Relaxed surfaces of Mg6Ta10C15 (Im-3m)

Miller indices refer to the conventional cell with roughly a = 8.9 Å. A slab's termination, or an adsorbate's site, needn't be the most stable one. Unless it was free, the lattice is the bulk crystal's, which may come from another functional.

A (100) slab (45 C, 18 Mg and 30 Ta atoms, net moment 1.6 μB), relaxed in r2SCAN with the first 31 atoms held:
93
Lattice="8.9415 0 0 0 8.9415 0 0 0 26.1172" pbc="T T F"
C 4.471 2.198 11.924
C 2.198 4.471 11.924
Mg 4.471 4.471 11.921
C 6.743 4.471 11.924
C 4.471 6.743 11.924
Mg 0 0 12.001
C 2.272 0 11.998
Ta 4.471 0 11.961
C 6.669 0 11.998
Ta 2.235 2.235 11.961
Ta 6.706 2.235 11.961
C 0 2.272 11.998
Ta 0 4.471 11.961
C 0 6.669 11.998
Ta 2.235 6.706 11.961
Ta 6.706 6.706 11.961
C 0 0 14.196
Ta 2.235 0 14.196
C 4.471 0 14.196
Ta 6.706 0 14.196
Ta 0 2.235 14.196
C 2.198 2.198 14.196
Mg 4.471 2.195 14.196
C 6.743 2.198 14.196
C 0 4.471 14.196
Mg 2.195 4.471 14.196
Mg 6.746 4.471 14.196
Ta 0 6.706 14.196
C 2.198 6.743 14.196
Mg 4.471 6.746 14.196
C 6.743 6.743 14.196
Mg 0 0 7.121
C 2.277 0 7.405
C 6.664 0 7.405
C 0 2.277 7.405
Mg 4.471 4.471 7.417
C 0 6.664 7.405
C 4.471 2.169 7.504
C 2.169 4.471 7.504
C 6.772 4.471 7.504
C 4.471 6.772 7.504
Ta 2.202 2.202 7.645
Ta 6.739 2.202 7.645
Ta 2.202 6.739 7.645
Ta 6.739 6.739 7.645
Ta 4.471 0 7.66
Ta 0 4.471 7.66
Mg 2.268 0 9.741
C 4.471 0 9.71
Mg 6.673 0 9.741
Mg 0 2.268 9.741
C 2.26 2.26 9.69
C 6.682 2.26 9.69
C 0 4.471 9.71
C 4.471 4.471 9.719
Mg 0 6.673 9.741
C 2.26 6.682 9.69
C 6.682 6.682 9.69
Ta 4.471 2.271 9.76
Ta 2.271 4.471 9.76
Ta 6.67 4.471 9.76
Ta 4.471 6.67 9.76
Mg 0 0 16.352
C 2.244 0 16.404
Ta 4.471 0 16.392
C 6.697 0 16.404
C 0 2.244 16.404
Ta 2.18 2.18 16.4
Ta 6.762 2.18 16.4
Ta 0 4.471 16.392
C 0 6.697 16.404
Ta 2.18 6.762 16.4
Ta 6.762 6.762 16.4
C 4.471 2.191 16.522
C 2.191 4.471 16.522
Mg 4.471 4.471 16.489
C 6.751 4.471 16.522
C 4.471 6.751 16.522
C 4.471 0 18.623
Ta 4.471 2.213 18.565
C 0 4.471 18.623
Ta 2.213 4.471 18.565
Ta 6.728 4.471 18.565
Ta 4.471 6.728 18.565
Mg 2.367 0 18.705
Mg 6.574 0 18.705
C 2.278 2.278 18.691
C 6.664 2.278 18.691
Mg 0 2.367 18.705
Mg 0 6.574 18.705
C 2.278 6.664 18.691
C 6.664 6.664 18.691
C 4.471 4.471 18.791
